Relaxed structures: Pm-3m ZrRu(110) on I4/mcm Zr2Ni(110)

8 cells of ZrRu(110) on 5 of Zr2Ni(110), with [1-10] along [1-10]; the film is strained by +0.5% and −0.9% in the plane and +0.5% along its normal. The learned potential PET-MAD placed the film on the substrate, for up to three pairs of terminations. DFT then relaxed up to 6 Å on each side of the interface, with the rest of the substrate held and the rest of the film rigid, and the same atoms of each slab alone.

The interface (30 Ni, 40 Ru and 100 Zr atoms), relaxed in r2SCAN+rVV10:
170
Lattice="0 9.1227 0 -13.0875 4.5614 0 0 0 38.4" pbc="T T F"
Zr -5.237 2.284 7.373
Zr -0.002 2.284 7.373
Zr -7.854 6.846 7.373
Zr -2.62 6.846 7.373
Zr -10.472 11.407 7.373
Ni -11.782 4.563 8.012
Ni -9.167 4.565 8.013
Ni -6.547 4.563 8.012
Ni -3.932 4.565 8.013
Ni -1.312 4.563 8.012
Ni -11.784 9.127 8.013
Ni -9.165 9.124 8.012
Ni -6.549 9.127 8.013
Ni -3.93 9.124 8.012
Ni -1.314 9.127 8.013
Zr -2.619 2.281 8.848
Zr -10.472 6.843 8.848
Zr -5.237 6.843 8.848
Zr -0.002 6.843 8.848
Zr -7.854 11.404 8.848
Zr -0.005 0.789 10.264
Zr -10.477 3.772 10.267
Zr -5.242 3.772 10.267
Zr -0.007 3.772 10.267
Zr -7.858 5.351 10.264
Zr -2.623 5.351 10.264
Zr -7.859 8.334 10.267
Zr -2.624 8.334 10.267
Zr -10.475 9.912 10.264
Zr -5.24 9.912 10.264
Zr -2.618 2.283 11.795
Zr -10.471 6.844 11.795
Zr -5.236 6.844 11.795
Zr -0.001 6.844 11.795
Zr -7.853 11.405 11.795
Ni -11.779 4.561 12.59
Ni -9.161 4.561 12.59
Ni -6.544 4.561 12.59
Ni -3.926 4.561 12.59
Ni -1.309 4.561 12.59
Ni -11.779 9.123 12.59
Ni -9.161 9.123 12.59
Ni -6.544 9.123 12.59
Ni -3.926 9.123 12.59
Ni -1.309 9.123 12.59
Zr -5.235 2.281 13.374
Zr 0 2.281 13.374
Zr -7.853 6.842 13.374
Zr -2.618 6.842 13.374
Zr -10.47 11.403 13.374
Zr -7.858 3.761 14.876
Zr -2.618 3.765 14.877
Zr 0.001 5.34 14.858
Zr -10.468 5.354 14.876
Zr -5.229 5.357 14.874
Zr -10.471 8.33 14.876
Zr -5.233 8.321 14.878
Zr 0 8.342 14.858
Zr -7.853 9.92 14.875
Zr -2.616 9.913 14.874
Zr 0.001 2.274 16.321
Zr -5.232 2.271 16.403
Zr -7.857 6.836 16.404
Zr -2.555 6.83 16.396
Zr -10.534 11.399 16.395
Ni -11.785 4.534 17.125
Ni -3.916 4.524 17.145
Ni -9.174 4.574 17.146
Ni -1.301 4.569 17.126
Ni -11.786 9.133 17.124
Ni -9.174 9.093 17.147
Ni -3.913 9.129 17.147
Ni -1.303 9.088 17.123
Ni -6.544 4.55 17.171
Ni -6.544 9.11 17.171
Zr -5.211 6.821 17.93
Zr -7.878 11.386 17.928
Zr -2.633 2.255 18.113
Zr -10.453 6.83 18.123
Zr -0.001 6.823 18.463
Zr -0.006 0.79 19.243
Zr -13.083 8.287 19.245
Zr -10.477 3.794 19.34
Zr -2.611 5.284 19.34
Zr -2.613 8.331 19.337
Zr -10.48 9.871 19.334
Zr -5.231 3.873 19.401
Zr -7.86 5.206 19.398
Zr -7.862 8.437 19.404
Zr -5.225 9.766 19.4
Zr -4.933 6.821 21.411
Zr -8.161 11.38 21.412
Zr -1.696 2.264 21.537
Zr -11.4 6.814 21.539
Ru -9.766 4.518 21.822
Ru -6.547 4.538 21.807
Ru -0.004 4.531 21.776
Ru -3.329 4.559 21.822
Zr -1.605 6.818 21.765
Ru -9.765 9.113 21.809
Ru -6.547 9.1 21.806
Ru -3.329 9.087 21.812
Ru -0.004 9.108 21.776
Zr -11.49 11.383 21.764
Zr -4.907 2.259 21.884
Zr -8.188 6.817 21.883
Ru -0.004 2.258 24.006
Zr -8.183 4.48 24.039
Zr -1.637 4.51 24.031
Zr -11.459 4.566 24.031
Zr -4.912 4.597 24.039
Zr -4.912 9.043 24.037
Zr -11.457 9.07 24.028
Zr -1.639 9.13 24.028
Zr -8.183 9.157 24.036
Ru -3.266 2.259 24.074
Ru -9.83 6.819 24.073
Ru -6.554 6.819 24.085
Ru -3.26 6.821 24.055
Ru -0.004 6.819 24.07
Ru -9.836 11.379 24.055
Ru -6.541 11.381 24.085
Zr -4.912 2.258 26.343
Zr -1.64 2.258 26.343
Ru -9.819 4.539 26.343
Ru -6.547 4.539 26.343
Ru -3.276 4.539 26.343
Ru -0.004 4.539 26.343
Zr -11.455 6.819 26.343
Zr -8.183 6.819 26.343
Zr -4.912 6.819 26.343
Zr -1.64 6.819 26.343
Ru -9.819 9.1 26.343
Ru -6.547 9.1 26.343
Ru -3.276 9.1 26.343
Ru -0.004 9.1 26.343
Zr -11.455 11.381 26.343
Zr -8.183 11.381 26.343
Ru -3.276 2.256 28.668
Ru -0.004 2.256 28.668
Zr -11.449 4.539 28.69
Zr -8.178 4.539 28.69
Zr -4.906 4.539 28.69
Zr -1.634 4.539 28.69
Ru -9.82 6.818 28.668
Ru -6.548 6.818 28.668
Ru -3.276 6.818 28.668
Ru -0.004 6.818 28.668
Zr -11.449 9.101 28.69
Zr -8.178 9.101 28.69
Zr -4.906 9.101 28.69
Zr -1.634 9.101 28.69
Ru -9.82 11.379 28.668
Ru -6.548 11.379 28.668
Ru -9.812 4.536 30.765
Ru -6.54 4.536 30.765
Ru -3.268 4.536 30.765
Ru -13.084 9.097 30.765
Ru -9.812 9.097 30.765
Ru -6.54 9.097 30.765
Ru -3.268 9.097 30.765
Ru -13.084 13.658 30.765
Zr -4.905 2.259 31.019
Zr -1.633 2.259 31.019
Zr -11.448 6.82 31.019
Zr -8.177 6.82 31.019
Zr -4.905 6.82 31.019
Zr -1.633 6.82 31.019
Zr -11.448 11.381 31.019
Zr -8.177 11.381 31.019

The strained slab of Pm-3m ZrRu(110) alone (40 Ru and 40 Zr atoms), relaxed in r2SCAN+rVV10:
80
Lattice="0 9.1227 0 -13.0875 4.5614 0 0 0 22.4" pbc="T T F"
Zr -4.913 2.255 6.546
Zr -1.641 2.255 6.546
Zr -11.457 6.817 6.546
Zr -8.185 6.817 6.546
Zr -4.913 6.817 6.546
Zr -1.641 6.817 6.546
Zr -11.457 11.378 6.546
Zr -8.185 11.378 6.546
Ru -9.821 4.536 6.789
Ru -6.549 4.536 6.789
Ru -3.277 4.536 6.789
Ru -0.005 4.536 6.789
Ru -9.821 9.098 6.789
Ru -6.549 9.098 6.789
Ru -3.277 9.098 6.789
Ru -0.005 9.098 6.789
Ru -3.278 2.255 8.904
Ru -0.006 2.255 8.904
Zr -11.458 4.536 8.879
Zr -8.186 4.536 8.879
Zr -4.914 4.536 8.879
Zr -1.642 4.536 8.879
Ru -9.822 6.817 8.904
Ru -6.55 6.817 8.904
Ru -3.278 6.817 8.904
Ru -0.006 6.817 8.904
Zr -11.458 9.098 8.879
Zr -8.186 9.098 8.879
Zr -4.914 9.098 8.879
Zr -1.642 9.098 8.879
Ru -9.822 11.378 8.904
Ru -6.55 11.378 8.904
Zr -4.914 2.256 11.198
Zr -1.642 2.256 11.198
Ru -9.822 4.536 11.198
Ru -6.55 4.536 11.198
Ru -3.278 4.536 11.198
Ru -0.006 4.536 11.198
Zr -11.458 6.817 11.198
Zr -8.186 6.817 11.198
Zr -4.914 6.817 11.198
Zr -1.642 6.817 11.198
Ru -9.822 9.098 11.198
Ru -6.55 9.098 11.198
Ru -3.278 9.098 11.198
Ru -0.006 9.098 11.198
Zr -11.458 11.378 11.198
Zr -8.186 11.378 11.198
Ru -3.279 2.254 13.523
Ru -0.007 2.254 13.523
Zr -11.452 4.537 13.545
Zr -8.18 4.537 13.545
Zr -4.908 4.537 13.545
Zr -1.636 4.537 13.545
Ru -9.822 6.815 13.523
Ru -6.55 6.815 13.523
Ru -3.279 6.815 13.523
Ru -0.007 6.815 13.523
Zr -11.452 9.098 13.545
Zr -8.18 9.098 13.545
Zr -4.908 9.098 13.545
Zr -1.636 9.098 13.545
Ru -9.822 11.377 13.523
Ru -6.55 11.377 13.523
Ru -9.815 4.533 15.62
Ru -6.543 4.533 15.62
Ru -3.271 4.533 15.62
Ru 0.001 4.533 15.62
Ru -9.815 9.095 15.62
Ru -6.543 9.095 15.62
Ru -3.271 9.095 15.62
Ru 0.001 9.095 15.62
Zr -4.907 2.256 15.874
Zr -1.635 2.256 15.874
Zr -11.451 6.818 15.874
Zr -8.179 6.818 15.874
Zr -4.907 6.818 15.874
Zr -1.635 6.818 15.874
Zr -11.451 11.379 15.874
Zr -8.179 11.379 15.874

The interface (30 Ni, 40 Ru and 100 Zr atoms), relaxed in r2SCAN+rVV10:
170
Lattice="0 9.1227 0 -13.0875 4.5614 0 0 0 38.4" pbc="T T F"
Zr -0.002 0.874 7.601
Zr -10.47 3.708 7.623
Zr -5.235 3.708 7.623
Zr 0 3.708 7.623
Zr -7.854 5.435 7.601
Zr -2.619 5.435 7.601
Zr -7.853 8.27 7.623
Zr -2.618 8.27 7.623
Zr -10.472 9.996 7.601
Zr -5.237 9.996 7.601
Zr -2.619 2.288 8.773
Zr -10.471 6.85 8.773
Zr -5.236 6.85 8.773
Zr -0.001 6.85 8.773
Zr -7.854 11.411 8.773
Ni -11.781 4.569 9.718
Ni -9.16 4.568 9.718
Ni -6.546 4.569 9.718
Ni -3.925 4.568 9.718
Ni -1.311 4.569 9.718
Ni -11.778 9.129 9.718
Ni -9.163 9.13 9.718
Ni -6.543 9.129 9.718
Ni -3.928 9.13 9.718
Ni -1.308 9.129 9.718
Zr -5.237 2.284 10.492
Zr -0.002 2.284 10.492
Zr -7.855 6.845 10.492
Zr -2.62 6.845 10.492
Zr -10.472 11.406 10.492
Zr -7.854 3.777 11.998
Zr -2.62 3.777 11.998
Zr -10.473 5.346 11.998
Zr -5.238 5.346 11.998
Zr -0.003 5.346 11.998
Zr -10.472 8.338 11.998
Zr -5.237 8.338 11.998
Zr -0.002 8.338 11.998
Zr -7.856 9.908 11.998
Zr -2.621 9.908 11.998
Zr -5.235 2.281 13.515
Zr 0 2.281 13.515
Zr -7.853 6.842 13.515
Zr -2.618 6.842 13.515
Zr -10.47 11.403 13.515
Ni -11.779 4.561 14.298
Ni -9.161 4.561 14.298
Ni -6.544 4.561 14.298
Ni -3.926 4.561 14.298
Ni -1.309 4.561 14.298
Ni -11.779 9.123 14.298
Ni -9.161 9.123 14.298
Ni -6.544 9.123 14.298
Ni -3.926 9.123 14.298
Ni -1.309 9.123 14.298
Zr -10.465 6.843 14.978
Zr -0.032 6.842 15.044
Zr -2.65 2.282 15.147
Zr -7.819 11.406 15.069
Zr -5.219 6.844 15.17
Zr -0.052 0.782 16.538
Zr -10.463 3.762 16.495
Zr -0.051 3.78 16.54
Zr -10.464 9.926 16.496
Zr -7.815 5.342 16.579
Zr -7.814 8.352 16.575
Zr -5.228 3.803 16.664
Zr -2.646 5.327 16.656
Zr -2.647 8.357 16.654
Zr -5.224 9.89 16.666
Zr -10.498 6.843 17.863
Zr -13.068 11.397 18.02
Zr -7.887 11.411 18.091
Zr -2.613 2.283 18.246
Zr -5.275 6.845 18.305
Ni -11.733 4.57 18.801
Ni -11.723 9.111 18.805
Ni -9.305 4.6 18.88
Ni -9.3 9.102 18.874
Ni -6.776 4.537 19.242
Ni -1.101 4.607 19.158
Ni -1.104 9.075 19.15
Ni -6.772 9.163 19.239
Ni -3.896 4.559 19.323
Zr -12.914 6.838 19.335
Zr -8.101 6.855 19.348
Ni -3.899 9.133 19.317
Zr -5.324 2.291 19.399
Zr -2.507 6.846 19.392
Zr -10.509 11.412 19.394
Zr -12.057 4.528 21.384
Zr -8.734 4.497 21.41
Ru -10.351 6.855 21.368
Zr -12.063 9.18 21.378
Zr -8.737 9.21 21.412
Zr -2.245 4.493 21.483
Zr -5.475 4.647 21.494
Ru -0.681 6.853 21.456
Zr -5.473 9.059 21.493
Zr -2.243 9.217 21.473
Ru -7.05 11.415 21.498
Ru -3.867 2.292 21.584
Ru -7.07 6.853 21.64
Ru -3.871 6.854 21.596
Ru -0.625 2.296 21.69
Ru -10.405 11.415 21.815
Zr -5.5 2.293 23.804
Ru -10.403 4.599 23.804
Ru -7.132 4.569 23.811
Ru -3.859 4.573 23.828
Ru -0.587 4.583 23.808
Zr -12.004 6.854 23.777
Zr -8.792 6.855 23.771
Zr -2.214 6.855 23.794
Ru -10.404 9.11 23.804
Ru -7.131 9.139 23.81
Ru -3.858 9.135 23.827
Ru -0.588 9.127 23.806
Zr -12.077 11.415 23.825
Zr -8.74 11.416 23.843
Zr -2.225 2.292 23.859
Zr -5.494 6.855 23.859
Ru -3.86 2.293 26.114
Ru -0.588 2.293 26.114
Zr -12.039 4.574 26.114
Zr -8.767 4.574 26.114
Zr -5.495 4.574 26.114
Zr -2.224 4.574 26.114
Ru -10.403 6.854 26.114
Ru -7.131 6.854 26.114
Ru -3.86 6.854 26.114
Ru -0.588 6.854 26.114
Zr -12.039 9.135 26.114
Zr -8.767 9.135 26.114
Zr -5.495 9.135 26.114
Zr -2.224 9.135 26.114
Ru -10.403 11.416 26.114
Ru -7.131 11.416 26.114
Ru -10.404 4.572 28.44
Ru -7.132 4.572 28.44
Ru -3.86 4.572 28.44
Ru -0.588 4.572 28.44
Ru -10.404 9.133 28.44
Ru -7.132 9.133 28.44
Ru -3.86 9.133 28.44
Ru -0.588 9.133 28.44
Zr -5.49 2.294 28.462
Zr -2.218 2.294 28.462
Zr -12.033 6.855 28.462
Zr -8.762 6.855 28.462
Zr -5.49 6.855 28.462
Zr -2.218 6.855 28.462
Zr -12.033 11.416 28.462
Zr -8.762 11.416 28.462
Ru -3.852 2.29 30.537
Ru -0.581 2.29 30.537
Ru -10.396 6.851 30.537
Ru -7.124 6.851 30.537
Ru -3.852 6.851 30.537
Ru -0.581 6.851 30.537
Ru -10.396 11.413 30.537
Ru -7.124 11.413 30.537
Zr -12.032 4.574 30.791
Zr -8.761 4.574 30.791
Zr -5.489 4.574 30.791
Zr -2.217 4.574 30.791
Zr -12.032 9.136 30.791
Zr -8.761 9.136 30.791
Zr -5.489 9.136 30.791
Zr -2.217 9.136 30.791
